Relaxed structures from a DFT study of Al(CH3) adsorbed on Al/Co-terminated CoAl(110)

They can include metastable forms and reference structures, such as a clean host or a free molecule. Learned potentials proposed many of the starting structures, and made any amorphous part.

A slab (Al33CCo32H3), relaxed in rev-vdW-DF2 with the first 32 atoms held:
69
Lattice="9.8332 0 0 -3.2777 9.2708 0 0 0 22.5" pbc="T T F"
Al 0 0 6
Co 2.458 0 6
Al 4.917 0 6
Co 7.375 0 6
Co -0.819 2.318 6
Al 1.639 2.318 6
Co 4.097 2.318 6
Al 6.555 2.318 6
Al -1.639 4.635 6
Co 0.819 4.635 6
Al 3.278 4.635 6
Co 5.736 4.635 6
Co -2.458 6.953 6
Al 0 6.953 6
Co 2.458 6.953 6
Al 4.917 6.953 6
Co 0.819 1.159 8.007
Al 3.278 1.159 8.007
Co 5.736 1.159 8.007
Al 8.194 1.159 8.007
Al 0 3.477 8.007
Co 2.458 3.477 8.007
Al 4.917 3.477 8.007
Co 7.375 3.477 8.007
Co -0.819 5.794 8.007
Al 1.639 5.794 8.007
Co 4.097 5.794 8.007
Al 6.555 5.794 8.007
Al -1.639 8.112 8.007
Co 0.819 8.112 8.007
Al 3.278 8.112 8.007
Co 5.736 8.112 8.007
Co 2.462 0 9.997
Al 4.917 0.001 10.027
Co 7.367 0 10
Al 9.824 0.007 10.016
Co -0.822 2.325 10
Al 1.639 2.318 10.01
Co 4.1 2.311 10
Al 6.555 2.318 10.026
Al -1.639 4.635 10.027
Co 0.815 4.636 9.997
Al 3.287 4.629 10.016
Co 5.743 4.635 10
Co -2.457 6.949 9.997
Al 0 6.953 10.027
Co 2.457 6.957 9.997
Al 4.917 6.953 10.01
Co 0.813 1.19 11.933
Co 2.465 3.446 11.933
Co 4.128 5.798 11.933
Co 5.705 8.108 11.933
Co 5.732 1.153 11.953
Co 7.379 3.482 11.953
Co -0.805 5.815 11.991
Co 0.805 8.091 11.991
Al 8.195 1.159 12.139
Al 4.916 3.477 12.139
Al 1.692 5.757 12.061
Al -1.692 8.149 12.061
Al 3.276 1.132 12.168
Al 0.002 3.503 12.168
Al 6.58 5.805 12.168
Al 3.253 8.101 12.169
Al 0 6.951 13.912
C 0.004 6.953 15.867
H -0.639 6.155 16.269
H 1.025 6.799 16.251
H -0.359 7.917 16.256

A slab (Al33CCo32H3), relaxed in rev-vdW-DF2 with the first 32 atoms held:
69
Lattice="9.8332 0 0 -3.2777 9.2708 0 0 0 22.5" pbc="T T F"
Al 0 0 6
Co 2.458 0 6
Al 4.917 0 6
Co 7.375 0 6
Co -0.819 2.318 6
Al 1.639 2.318 6
Co 4.097 2.318 6
Al 6.555 2.318 6
Al -1.639 4.635 6
Co 0.819 4.635 6
Al 3.278 4.635 6
Co 5.736 4.635 6
Co -2.458 6.953 6
Al 0 6.953 6
Co 2.458 6.953 6
Al 4.917 6.953 6
Co 0.819 1.159 8.007
Al 3.278 1.159 8.007
Co 5.736 1.159 8.007
Al 8.194 1.159 8.007
Al 0 3.477 8.007
Co 2.458 3.477 8.007
Al 4.917 3.477 8.007
Co 7.375 3.477 8.007
Co -0.819 5.794 8.007
Al 1.639 5.794 8.007
Co 4.097 5.794 8.007
Al 6.555 5.794 8.007
Al -1.639 8.112 8.007
Co 0.819 8.112 8.007
Al 3.278 8.112 8.007
Co 5.736 8.112 8.007
Al 0 0 10.027
Co 2.456 0.004 9.997
Al 4.916 0 10.01
Co -0.816 2.317 9.997
Al 1.639 2.318 10.027
Co 4.09 2.318 10
Al 6.546 2.325 10.016
Al -1.639 4.636 10.01
Co 0.822 4.629 10
Al 3.278 4.636 10.026
Co 5.733 4.643 10
Al 0.009 6.947 10.016
Co 2.465 6.953 10
Al 4.916 6.953 10.027
Co 7.371 6.954 9.996
Co 4.098 9.267 9.997
Co 5.704 1.155 11.933
Co 7.368 3.508 11.933
Co -0.813 5.763 11.933
Co 0.85 8.117 11.933
Co 0.804 1.138 11.992
Co 2.454 3.472 11.953
Co 4.101 5.8 11.953
Co 5.75 8.133 11.991
Al 8.141 1.196 12.062
Al 4.917 3.476 12.139
Al 1.638 5.795 12.139
Al -1.587 8.075 12.061
Al 3.253 1.149 12.168
Al -0.002 3.45 12.168
Al 6.557 5.822 12.168
Al 3.302 8.123 12.168
Al -0.001 0 13.913
C 6.545 9.266 15.869
H 8.812 0.212 16.248
H 0.678 0.751 16.274
H 6.844 8.28 16.258
